Relaxed structures from a DFT study of an O vacancy in amorphous In-Ga-Zn oxide (In:Ga:Zn = 4:1:1)

They can include metastable forms and reference structures, such as a clean host or a free molecule. Learned potentials proposed many of the starting structures, and made any amorphous part.

A periodic cell (Ga12In48O101Zn12, charge +2), relaxed in HSE06:
173
Lattice="13.1555 0 0 0 13.1555 0 0 0 13.1555" pbc="T T T"
O 1.061 0.616 0.178
In 3.665 7.359 0.168
O 4.724 3.515 0.348
In 8.707 3.582 0.336
In 7.171 6.928 0.418
O 9.539 11.2 0.564
O 2.351 5.773 0.682
Ga 11.427 1.581 0.792
In 5.845 1.756 0.88
O 2.44 11.505 0.93
O 9.626 1.796 1.027
In 10.285 6.582 1.091
In 2.919 0.415 1.163
O 5.596 10.8 1.206
O 11.62 12.957 1.162
In 0.335 11.973 1.287
O 8.757 8.005 1.516
O 0.399 8.227 1.452
O 7.524 0.068 1.574
In 3.226 4.105 1.652
O 7.316 2.984 1.806
O 11.989 5.682 1.815
O 9.606 4.609 1.993
O 6.535 5.912 2.049
In 3.73 10.04 1.999
In 0.802 6.269 2.055
O 4.075 7.964 2.139
O 12.084 2.632 2.199
O 2.719 2.183 2.315
O 4.792 0.554 2.39
In 10.384 11.583 2.413
O 12.277 10.805 2.616
Ga 11.315 4.228 2.702
In 6.18 12.096 2.695
In 8.573 1.396 2.831
O 1.219 4.315 2.884
O 1.151 0.024 2.962
In 0.775 2.203 3.203
In 7.725 4.685 3.172
In 12.864 8.97 3.312
O 3.947 4.945 3.447
In 5.143 6.694 3.373
O 1.95 10.023 3.387
O 8.798 10.671 3.461
In 8.76 8.601 3.552
O 10.933 8.128 3.67
O 10.076 0.016 3.841
O 4.9 10.787 3.819
O 1.513 6.956 3.9
In 3.818 1.598 4.034
O 8.768 6.387 4.117
O 6.705 8.183 4.071
O 7.233 0.15 4.199
O 8.358 2.956 4.353
O 11.123 4.643 4.509
In 1.713 11.826 4.511
In 2.23 5.033 4.646
O 5.357 2.688 4.805
O 6.388 5.402 4.783
Ga 5.511 9.364 4.8
Zn 8.606 12.046 4.824
O 12.684 1.965 4.88
In 2.32 8.637 4.948
In 11.78 0.164 5.029
O 2.205 2.634 5.069
In 10.564 6.746 5.149
O 4.342 7.92 5.087
O 3.32 13.078 5.067
O 0.102 8.716 5.483
O 13.006 11.746 5.481
In 6.992 1.709 5.593
Zn 9.408 3.965 5.583
Ga 7.503 6.824 5.566
Ga 5.234 4.283 5.685
O 8.627 8.347 5.882
In 12.473 3.738 5.956
O 2.757 10.572 5.997
O 0.788 5.132 6.082
O 3.766 5.198 6.333
In 4.563 11.986 6.273
O 5.831 10.248 6.376
O 8.678 5.532 6.647
Zn 12.57 10.118 6.63
O 8.526 11.567 6.642
Ga 1.865 2 6.778
In 0.413 7.014 6.824
O 2.428 7.646 6.794
O 5.749 0.504 6.944
O 8.509 1.333 6.879
O 11.507 6.419 6.927
Ga 4.221 7.026 6.883
O 10.681 3.482 6.977
O 6.179 6.946 7.024
O 11.247 0.1 7.054
In 7.717 9.715 7.16
O 6.03 3.721 7.319
O 1.522 0.364 7.571
Zn 10.244 1.715 7.61
O 0.386 2.851 7.558
Zn 10.255 11.638 7.6
O 10.955 9.883 7.681
O 3.298 2.616 7.813
Ga 2.357 10.653 7.785
Zn 12.964 12.724 7.932
In 7.531 13.033 8.042
In 7.115 5.327 8.122
In 10.322 5.169 8.203
O 0.585 10.749 8.165
O 3.697 11.951 8.244
In 5.234 2.062 8.482
In 3.233 4.576 8.49
O 3.962 6.534 8.756
O 3.23 9.436 8.821
O 0.617 7.08 8.879
O 6.774 11.216 8.864
O 8.645 4.314 9.149
O 8.311 9.133 9.08
O 9.188 12.265 9.222
Ga 0.349 3.322 9.309
O 6.951 1.386 9.414
In 10.393 8.886 9.427
In 4.876 10.573 9.434
In 2.427 0.339 9.46
O 10.284 1.759 9.564
O 11.948 4.329 9.734
O 10.254 6.684 9.739
In 2.304 7.896 9.744
O 12.052 12.311 9.657
O 1.619 4.56 9.785
Zn 8.353 2.503 10.004
O 7.014 6.253 10.038
Ga 10.539 0.031 10.125
O 4.166 1.242 10.139
O 4.59 4.093 10.156
In 12.3 6.553 10.204
Ga 8.217 10.918 10.164
O 0.87 1.78 10.252
Zn 7.172 8.166 10.343
In 0.059 10.669 10.311
O 12.174 8.788 10.451
In 4.995 6.148 10.642
O 5.443 8.93 10.567
O 1.706 11.98 10.618
Zn 8.758 5.414 10.863
Zn 11.005 3.023 10.952
O 9.736 10.178 11.013
O 3.022 6.705 11.322
O 1.471 9.233 11.286
O 4.558 11.532 11.292
Zn 5.458 0.136 11.398
O 9.19 3.44 11.535
In 3.953 2.765 11.691
O 7.299 11.504 11.667
In 1.633 5.213 11.838
O 10.143 0.053 11.881
O 0.018 6.44 12.03
In 2.667 10.848 12.044
Ga 0.726 1.885 12.1
O 6.879 1.227 12.276
O 7.447 8.623 12.319
O 12.115 2.372 12.409
O 1.997 3.254 12.426
In 5.803 10.094 12.413
O 5.405 6.533 12.612
In 12.93 8.591 12.618
O 12.79 10.804 12.619
Zn 11.138 11.748 12.615
O 4.199 0.943 12.802
O 8.747 5.739 12.821
In 8.316 12.947 12.839
In 9.307 9.319 12.916
O 10.935 8.067 12.987
O 3.795 9.377 13.02

A periodic cell (Ga12In48O101Zn12, charge +2), relaxed in r2SCAN:
173
Lattice="13.1555 0 0 0 13.1555 0 0 0 13.1555" pbc="T T T"
In 3.697 7.194 0.048
O 1.081 0.529 0.14
O 4.832 3.384 0.197
In 7.164 6.881 0.337
In 8.875 3.708 0.459
O 9.577 11.161 0.561
O 2.314 5.628 0.666
Ga 11.398 1.527 0.786
O 2.404 11.41 0.755
In 5.91 1.671 0.852
O 9.566 1.713 1.013
In 2.939 0.344 1.134
In 10.524 6.646 1.133
O 12.146 5.295 1.167
In 0.34 11.916 1.213
O 11.611 12.906 1.181
O 0.751 8.293 1.261
In 3.372 4.028 1.456
O 8.867 7.982 1.548
O 5.375 10.761 1.515
O 7.363 0.175 1.568
O 7.333 3.102 1.793
In 3.478 9.889 1.815
In 0.685 6.292 1.957
O 4.005 7.876 2.022
O 9.726 4.743 2.107
O 2.626 2.258 2.226
O 6.583 6.21 2.179
O 11.997 2.466 2.277
O 4.713 0.517 2.428
O 12.237 10.699 2.48
In 10.359 11.569 2.469
Ga 11.677 4.265 2.648
In 8.536 1.51 2.88
O 11.786 7.306 2.935
In 6.239 12.082 2.87
O 1.267 13.139 2.884
In 0.727 2.15 3.206
O 0.598 4.377 3.167
In 7.784 4.854 3.19
In 13.079 8.976 3.16
O 3.825 4.887 3.31
O 1.973 10.081 3.332
O 8.458 10.889 3.32
In 4.935 6.678 3.377
In 8.594 8.738 3.423
O 10.053 0.04 3.848
O 1.662 6.976 3.801
In 3.763 1.643 3.977
O 7.258 0.375 4.234
O 8.752 6.535 4.341
O 8.338 3.122 4.372
O 11.233 4.703 4.452
O 5.358 11.082 4.478
O 5.341 2.795 4.566
In 2.107 5.024 4.552
In 1.664 11.893 4.572
In 10.857 6.893 4.738
O 6.266 5.578 4.753
O 10.209 8.94 4.757
In 2.457 8.677 4.871
Zn 8.544 12.215 4.88
O 12.79 1.974 5.012
O 2.168 2.761 4.988
O 4.567 8.11 4.992
In 11.695 0.26 5.136
O 7.377 8.656 5.21
O 3.117 0.157 5.265
O 12.881 11.742 5.32
O 0.163 8.774 5.358
Zn 9.526 4.082 5.485
Ga 5.136 4.324 5.541
Ga 5.736 9.538 5.451
In 6.924 1.927 5.653
Ga 7.4 6.707 5.801
O 2.745 10.576 5.918
In 12.517 3.851 5.999
O 3.74 5.367 6.111
In 4.541 12.126 6.27
O 0.981 5.211 6.357
In 9.137 9.494 6.454
Ga 1.81 1.916 6.649
Zn 12.631 10.246 6.558
O 8.652 11.531 6.628
O 8.372 5.356 6.722
O 11.523 6.635 6.72
O 8.562 1.426 6.825
In 0.418 7.249 6.828
O 2.522 7.802 6.778
O 5.717 0.648 6.985
O 5.994 3.583 7.029
O 10.693 3.77 6.987
Ga 4.255 7.074 6.957
O 5.574 10.409 7.036
O 11.172 0.377 7.115
O 6.105 7.18 7.151
O 1.309 0.371 7.538
O 3.173 2.767 7.619
O 0.355 2.855 7.6
O 10.918 10.009 7.593
Ga 2.487 10.335 7.741
Zn 10.365 11.872 7.745
Zn 10.132 2.072 7.753
In 2.538 4.783 7.941
O 8.894 8.023 7.915
In 10.087 5.716 7.961
In 7.545 0.126 8.09
O 0.719 10.096 8.094
O 3.544 11.869 8.209
Zn 12.709 0.529 8.361
In 7.322 4.347 8.408
In 5.003 2.209 8.484
O 3.833 6.331 8.69
O 0.754 6.784 8.826
Zn 7.102 7.814 8.792
O 3.495 9.27 8.906
O 7.08 2.17 9.095
In 5.127 10.601 9.135
In 2.398 0.151 9.324
O 9.178 4.331 9.254
O 9.09 12.338 9.287
Ga 0.367 3.232 9.409
In 10.293 8.831 9.369
O 10.89 1.678 9.489
O 6.489 12.229 9.512
O 11.945 12.18 9.472
O 6.986 6.02 9.745
In 2.348 7.785 9.745
O 6.85 9.517 9.662
O 1.825 4.282 9.821
O 10.308 6.7 9.853
O 4.131 1.057 10.043
O 4.902 3.727 10.149
O 12.192 4.305 10.088
In 0.051 10.577 10.085
Ga 10.533 0.009 10.151
O 0.763 1.565 10.189
In 12.337 6.48 10.192
O 12.141 8.755 10.298
Ga 7.892 10.999 10.262
In 5.011 5.766 10.5
O 1.616 11.902 10.56
Zn 7.749 2.321 10.825
Zn 8.893 5.463 10.839
O 9.427 10.03 10.816
Zn 10.92 3.056 10.896
O 1.48 9.143 11.16
O 4.619 11.225 11.203
Zn 5.531 13.029 11.201
O 3.088 6.512 11.268
In 3.942 2.537 11.601
O 9.139 3.299 11.643
In 1.586 5.074 11.8
O 10.199 0.022 11.906
In 2.687 10.727 11.868
O 0.17 6.533 11.961
O 7.305 11.527 11.977
O 6.938 1.179 12.114
Ga 0.66 1.768 12.06
O 12.075 2.294 12.409
O 2.011 3.091 12.373
O 5.446 6.317 12.483
In 12.973 8.611 12.529
O 12.805 10.783 12.514
O 7.233 8.734 12.628
In 5.805 10.208 12.685
Zn 11.184 11.708 12.653
O 4.33 0.737 12.763
O 8.811 5.774 12.773
In 9.219 9.299 12.831
O 10.953 8.146 12.92
O 3.862 9.237 12.882
In 8.427 12.981 12.974

A periodic cell (Ga12In48O101Zn12, charge +2), relaxed in HSE06:
173
Lattice="13.1555 0 0 0 13.1555 0 0 0 13.1555" pbc="T T T"
In 3.717 7.192 0.041
O 1.101 0.535 0.129
O 4.81 3.37 0.219
In 7.166 6.873 0.341
In 8.893 3.715 0.467
O 9.589 11.154 0.557
O 2.33 5.627 0.664
Ga 11.405 1.531 0.798
In 5.919 1.678 0.842
O 2.41 11.415 0.756
O 9.584 1.733 1.04
In 2.939 0.353 1.134
O 12.162 5.324 1.191
In 10.54 6.663 1.159
In 0.352 11.925 1.206
O 11.626 12.909 1.169
O 0.721 8.28 1.263
In 3.366 4.028 1.473
O 5.35 10.777 1.52
O 7.364 0.173 1.565
O 8.88 7.968 1.572
O 7.345 3.102 1.778
In 3.473 9.876 1.804
In 0.709 6.295 1.967
O 4.016 7.868 2.006
O 9.739 4.748 2.098
O 2.626 2.262 2.242
O 6.582 6.194 2.174
O 12.04 2.483 2.258
O 4.716 0.546 2.41
O 12.262 10.714 2.491
In 10.388 11.574 2.455
Ga 11.696 4.268 2.643
In 8.535 1.51 2.876
In 6.195 12.118 2.86
O 1.276 13.141 2.878
O 11.784 7.317 2.955
In 0.735 2.15 3.222
O 0.626 4.376 3.172
In 7.789 4.848 3.176
In 13.075 8.976 3.156
O 3.825 4.892 3.311
O 1.989 10.062 3.324
O 8.536 10.862 3.301
In 4.939 6.674 3.366
In 8.623 8.741 3.428
O 10.08 0.038 3.838
O 1.674 6.966 3.803
In 3.759 1.634 3.984
O 7.273 0.378 4.22
O 8.761 6.487 4.344
O 8.325 3.117 4.367
O 11.245 4.695 4.441
O 5.447 11.096 4.501
In 1.684 11.878 4.55
O 5.325 2.771 4.605
In 2.117 5.022 4.557
O 6.264 5.566 4.743
In 10.854 6.866 4.735
O 10.21 8.889 4.779
Zn 8.547 12.184 4.84
In 2.465 8.67 4.865
O 12.76 1.989 4.997
O 2.164 2.728 5.007
O 4.573 8.119 4.952
In 11.709 0.255 5.13
O 3.183 0.08 5.191
O 7.389 8.632 5.191
O 12.914 11.764 5.321
O 0.173 8.77 5.355
Ga 5.754 9.523 5.447
Zn 9.51 4.106 5.469
Ga 5.149 4.318 5.551
In 6.923 1.9 5.655
Ga 7.396 6.699 5.781
O 2.742 10.56 5.906
In 12.502 3.855 5.993
O 3.747 5.355 6.111
In 4.569 12.114 6.272
O 0.984 5.2 6.351
In 9.163 9.469 6.457
Zn 12.646 10.256 6.556
O 8.669 11.479 6.575
Ga 1.786 1.97 6.694
O 8.374 5.378 6.735
O 11.533 6.595 6.703
In 0.422 7.233 6.799
O 2.526 7.778 6.751
O 8.53 1.421 6.864
O 5.71 0.657 7.007
O 5.999 3.587 7.045
O 10.678 3.763 6.968
Ga 4.252 7.064 6.952
O 5.538 10.377 7.035
O 11.18 0.356 7.104
O 6.095 7.192 7.121
O 1.328 0.406 7.556
O 3.163 2.807 7.641
O 0.331 2.878 7.6
O 10.928 10.017 7.6
Zn 10.145 2.054 7.732
Ga 2.491 10.344 7.727
Zn 10.304 11.873 7.708
In 2.537 4.809 7.945
O 8.894 8.055 7.941
In 10.101 5.696 7.96
O 0.727 10.151 8.096
In 7.504 0.196 8.168
O 3.549 11.871 8.2
Zn 12.711 0.473 8.361
In 7.322 4.37 8.401
In 4.984 2.244 8.501
O 3.825 6.338 8.688
O 0.736 6.852 8.809
Zn 7.092 7.82 8.775
O 3.472 9.274 8.903
O 7.046 2.197 9.136
In 5.107 10.594 9.135
In 2.405 0.14 9.329
O 9.158 4.353 9.255
O 9.062 12.323 9.274
Ga 0.353 3.245 9.411
In 10.306 8.839 9.371
O 10.838 1.66 9.492
O 6.47 12.22 9.523
O 11.945 12.18 9.507
O 6.948 6.019 9.723
O 6.807 9.51 9.675
O 1.77 4.349 9.802
O 10.341 6.704 9.822
In 2.339 7.798 9.751
O 4.113 1.072 10.041
O 12.164 4.307 10.071
In 0.061 10.578 10.083
Ga 10.507 13.144 10.142
O 0.765 1.586 10.188
O 4.847 3.738 10.174
In 12.353 6.475 10.177
O 12.138 8.777 10.316
Ga 7.865 10.975 10.263
In 5.001 5.768 10.498
O 1.624 11.899 10.56
Zn 8.915 5.467 10.846
O 9.388 9.993 10.815
Zn 7.748 2.336 10.859
Zn 10.922 3.031 10.897
O 1.479 9.15 11.167
O 4.607 11.208 11.212
Zn 5.509 13.02 11.207
O 3.094 6.53 11.264
In 3.932 2.533 11.619
O 9.144 3.318 11.656
In 1.602 5.093 11.799
O 10.161 0 11.894
O 0.179 6.539 11.936
In 2.68 10.726 11.876
O 7.289 11.51 11.98
O 6.943 1.166 12.126
Ga 0.662 1.774 12.055
O 2.004 3.109 12.344
O 12.076 2.277 12.41
O 5.455 6.332 12.468
In 12.963 8.613 12.526
O 12.811 10.783 12.534
O 7.229 8.748 12.699
In 5.793 10.206 12.7
Zn 11.19 11.72 12.651
O 4.327 0.745 12.765
O 8.8 5.778 12.775
In 9.216 9.295 12.842
O 10.948 8.152 12.94
O 3.855 9.235 12.888
In 8.411 12.946 12.975

A periodic cell (Ga12In48O101Zn12, charge +2), relaxed in r2SCAN:
173
Lattice="13.1555 0 0 0 13.1555 0 0 0 13.1555" pbc="T T T"
O 1.156 0.608 0.093
O 5.002 3.392 0.181
In 3.375 7.354 0.229
In 8.789 3.352 0.374
O 9.643 11.082 0.598
Ga 11.546 1.47 0.788
O 2.458 5.475 0.799
O 2.496 11.526 0.82
In 6.049 1.656 0.854
In 6.754 7.314 0.956
In 3.041 0.487 1.086
O 9.729 1.608 1.112
O 12.214 5.202 1.241
In 10.669 6.601 1.248
O 0.882 8.101 1.21
O 11.716 12.848 1.203
In 0.455 11.956 1.262
O 5.383 10.922 1.445
O 8.88 7.705 1.501
O 7.449 0.14 1.565
In 4.006 4.3 1.71
O 7.402 2.95 1.912
O 9.658 4.67 1.949
In 3.601 9.986 1.936
O 6.152 5.58 2.058
In 0.781 6.113 2.066
O 2.859 2.449 2.201
O 12.13 2.444 2.245
O 3.8 7.91 2.222
O 4.802 0.525 2.385
O 12.378 10.612 2.478
In 10.48 11.456 2.499
Ga 11.527 4.156 2.603
O 6.494 8.307 2.815
O 1.372 0.089 2.855
In 6.31 12.056 2.877
In 8.626 1.428 2.954
O 11.847 7.264 2.974
In 0.898 2.251 3.161
In 7.743 4.76 3.165
In 0.08 8.862 3.159
O 0.669 4.367 3.349
O 8.532 10.841 3.286
In 8.428 8.656 3.429
O 2.018 10.093 3.392
In 5.091 6.897 3.515
O 3.928 5.029 3.693
In 3.842 1.628 3.947
O 1.591 7.015 3.894
O 10.139 13.139 3.857
O 7.323 0.313 4.283
O 8.396 3.065 4.425
O 11.148 4.63 4.388
O 8.751 6.38 4.35
O 5.429 2.797 4.484
O 5.391 10.986 4.456
In 1.65 11.925 4.544
In 10.836 6.846 4.741
O 10.144 8.863 4.681
In 2.115 5.073 4.771
O 6.317 5.605 4.836
Zn 8.632 12.107 4.792
O 12.907 1.923 4.941
In 2.468 8.681 4.988
O 3.185 0.092 5.145
O 2.318 2.762 5.069
In 11.727 0.298 5.184
O 4.594 8.123 5.298
O 12.882 11.767 5.326
Ga 5.074 4.347 5.433
O 0.165 8.771 5.413
Zn 9.456 4.213 5.509
O 7.462 8.583 5.484
Ga 5.853 9.527 5.521
In 6.967 1.943 5.666
In 12.478 3.766 5.871
Ga 7.443 6.664 5.913
O 2.729 10.606 5.974
In 4.503 12.053 6.197
O 0.778 5.154 6.336
O 3.757 5.241 6.424
In 9.257 9.414 6.471
Zn 12.68 10.235 6.559
O 8.799 11.491 6.562
Ga 1.819 1.953 6.667
O 11.403 6.573 6.748
In 0.353 7.136 6.815
O 2.459 7.665 6.811
O 5.743 0.527 6.878
O 10.662 3.592 6.935
O 8.462 5.398 6.871
O 5.955 3.54 6.962
Ga 4.245 7.047 7.047
O 8.35 1.359 7.104
O 5.789 10.552 7.067
O 11.157 0.446 7.191
O 6.143 6.94 7.349
O 1.39 0.322 7.458
O 0.253 2.711 7.524
O 10.993 9.982 7.613
Zn 9.988 2.013 7.834
Ga 2.416 10.518 7.802
Zn 10.52 11.839 7.817
In 7.53 12.722 7.762
O 3.16 2.546 7.876
In 10.288 5.345 8.116
O 8.78 8.302 8.121
O 0.661 10.392 8.155
O 3.591 11.963 8.212
Zn 12.817 0.522 8.286
In 5.143 1.94 8.35
In 7.094 4.563 8.414
In 3.167 4.576 8.486
O 3.429 9.344 8.824
O 3.922 6.545 8.887
O 0.549 7.15 8.859
Zn 7.045 7.905 8.883
In 5.073 10.61 9.132
Ga 0.286 3.363 9.232
In 2.419 0.264 9.303
O 8.955 4.176 9.311
O 9.081 12.166 9.27
O 6.654 2.721 9.475
In 10.273 8.857 9.451
O 6.458 12.254 9.456
O 11.911 12.337 9.487
O 11.92 4.348 9.698
O 1.518 4.6 9.736
In 2.308 7.837 9.711
O 10.079 1.791 9.83
O 10.285 6.678 9.825
O 6.701 9.541 9.887
O 0.628 1.664 10.045
O 7.005 6.138 9.977
O 4.185 1.095 10.071
Ga 10.405 0.008 10.18
O 4.383 4.155 10.227
In 12.326 6.498 10.227
In 0.034 10.669 10.16
Ga 7.853 11.009 10.345
Zn 8.234 2.414 10.437
O 12.069 8.876 10.452
O 1.622 12.027 10.589
Zn 8.804 5.585 10.705
In 5.031 6.055 10.811
O 9.33 9.989 10.946
Zn 10.929 3.273 11.034
Zn 5.439 12.961 11.104
O 1.481 9.2 11.152
O 4.54 11.204 11.18
O 2.989 6.668 11.388
In 4.079 2.614 11.602
Ga 0.684 1.771 11.936
In 1.697 5.059 11.871
In 2.624 10.788 11.943
O 7.181 11.827 11.942
O 9.607 4.413 12.007
O 0.152 6.428 11.989
O 10.319 13.047 11.953
O 2.058 3.037 12.14
O 7.732 1.832 12.294
O 12.088 2.287 12.354
In 13.02 8.562 12.543
O 12.936 10.761 12.575
O 4.595 0.768 12.7
In 5.781 10.284 12.651
Zn 11.263 11.588 12.716
O 5.301 6.628 12.77
O 7.216 8.839 12.786
In 9.247 9.191 12.922
O 10.998 8.052 12.964
O 3.819 9.338 12.996
In 8.559 13.03 13.005

A periodic cell (Ga12In48O101Zn12, charge +2), relaxed in HSE06:
173
Lattice="13.1555 0 0 0 13.1555 0 0 0 13.1555" pbc="T T T"
O 1.188 0.592 0.072
In 3.542 7.292 0.174
O 4.891 3.382 0.257
In 8.76 3.336 0.396
O 9.649 11.115 0.61
O 2.426 5.524 0.745
Ga 11.526 1.488 0.789
O 2.473 11.488 0.8
In 6.023 1.681 0.873
In 6.833 7.359 0.963
In 3.043 0.429 1.081
O 9.716 1.615 1.142
O 11.728 12.874 1.198
O 12.201 5.28 1.278
In 10.698 6.699 1.304
O 0.769 8.14 1.255
In 0.449 11.957 1.254
O 8.929 7.79 1.548
O 5.323 10.928 1.469
O 7.416 0.141 1.578
In 3.713 4.176 1.714
O 7.388 2.942 1.924
O 9.651 4.683 1.911
In 3.56 9.928 1.902
O 6.317 5.665 2.038
In 0.791 6.161 2.065
O 2.787 2.339 2.222
O 12.133 2.5 2.204
O 3.831 7.864 2.157
O 4.779 0.537 2.385
O 12.374 10.655 2.505
In 10.492 11.505 2.502
Ga 11.459 4.178 2.555
O 6.506 8.34 2.823
O 1.336 0.054 2.864
In 6.247 12.089 2.882
In 8.604 1.425 2.966
O 11.823 7.32 3.027
In 0.85 2.233 3.178
O 0.868 4.362 3.224
In 7.767 4.753 3.158
In 0.054 8.899 3.179
O 8.588 10.871 3.292
In 8.417 8.744 3.434
O 2.029 10.073 3.389
In 5.127 6.859 3.452
O 3.945 5.002 3.621
O 10.145 0.002 3.879
O 1.616 7.024 3.888
In 3.81 1.593 3.976
O 7.31 0.325 4.278
O 11.202 4.647 4.35
O 8.388 3.065 4.426
O 8.795 6.251 4.431
O 5.383 2.753 4.54
O 5.469 11.001 4.495
In 1.653 11.899 4.538
In 2.145 5.08 4.736
O 10.097 8.841 4.717
O 6.304 5.591 4.826
In 10.832 6.857 4.766
Zn 8.616 12.124 4.798
O 12.819 1.959 4.908
In 2.472 8.669 4.98
O 3.224 0.007 5.111
O 2.284 2.703 5.076
In 11.725 0.299 5.213
O 4.576 8.094 5.219
Ga 5.09 4.33 5.447
O 0.168 8.768 5.422
O 12.901 11.793 5.354
Zn 9.447 4.285 5.464
O 7.464 8.566 5.47
Ga 5.835 9.478 5.504
In 6.964 1.933 5.669
In 12.461 3.777 5.875
Ga 7.423 6.654 5.907
O 2.718 10.58 5.975
O 0.76 5.174 6.242
In 4.524 12.017 6.216
O 3.756 5.229 6.396
In 9.228 9.435 6.485
Zn 12.682 10.238 6.569
O 8.753 11.5 6.576
Ga 1.831 1.996 6.722
O 11.423 6.575 6.752
In 0.377 7.127 6.805
O 2.476 7.673 6.808
O 5.753 0.509 6.906
O 10.644 3.631 6.902
O 8.426 5.422 6.913
O 5.967 3.533 6.977
Ga 4.24 7.033 7.016
O 8.362 1.365 7.083
O 5.699 10.449 7.072
O 11.171 0.457 7.216
O 6.112 7.012 7.302
O 1.408 0.369 7.51
O 0.276 2.768 7.526
O 10.974 10.005 7.606
Zn 9.982 2.055 7.838
Ga 2.419 10.486 7.8
Zn 10.5 11.854 7.829
In 7.552 12.768 7.802
O 3.211 2.581 7.865
In 10.273 5.38 8.082
O 8.793 8.317 8.126
O 0.664 10.412 8.164
O 3.59 11.935 8.215
Zn 12.825 0.499 8.328
In 5.157 1.929 8.367
In 7.144 4.495 8.413
In 3.217 4.57 8.506
O 0.576 7.133 8.847
Zn 7.045 7.9 8.847
O 3.938 6.524 8.871
O 3.398 9.345 8.881
In 5.07 10.579 9.137
In 2.439 0.215 9.324
Ga 0.312 3.37 9.25
O 9.012 4.164 9.266
O 9.073 12.171 9.285
O 6.714 2.661 9.449
In 10.271 8.87 9.45
O 6.455 12.223 9.447
O 11.903 12.332 9.526
O 11.964 4.356 9.732
O 1.566 4.59 9.734
In 2.316 7.813 9.726
O 10.075 1.783 9.831
O 10.298 6.68 9.81
O 7.021 6.097 9.914
O 6.698 9.524 9.881
O 4.173 1.103 10.077
O 0.642 1.675 10.062
Ga 10.392 0.009 10.193
O 4.435 4.122 10.24
In 12.331 6.518 10.201
In 0.036 10.657 10.163
Ga 7.833 10.992 10.349
O 12.067 8.875 10.425
Zn 8.25 2.432 10.513
O 1.629 11.996 10.595
Zn 8.828 5.566 10.663
In 5.081 6.027 10.771
O 9.322 9.988 10.938
Zn 10.949 3.253 11.015
Zn 5.428 12.953 11.105
O 1.468 9.178 11.166
O 4.543 11.193 11.192
O 3.047 6.643 11.368
In 4.053 2.614 11.627
In 1.689 5.09 11.846
O 9.492 4.267 11.929
In 2.631 10.749 11.929
O 7.169 11.823 11.942
Ga 0.691 1.782 11.952
O 0.162 6.457 11.95
O 10.268 13.072 11.963
O 2.045 3.072 12.155
O 7.68 1.814 12.342
O 12.093 2.278 12.36
In 13.01 8.57 12.548
O 12.906 10.763 12.568
O 4.589 0.779 12.707
O 5.439 6.653 12.69
In 5.774 10.308 12.687
Zn 11.257 11.638 12.717
O 7.245 8.911 12.838
O 10.985 8.068 12.945
In 9.27 9.241 12.924
O 3.833 9.311 12.978
In 8.52 13.024 13.022
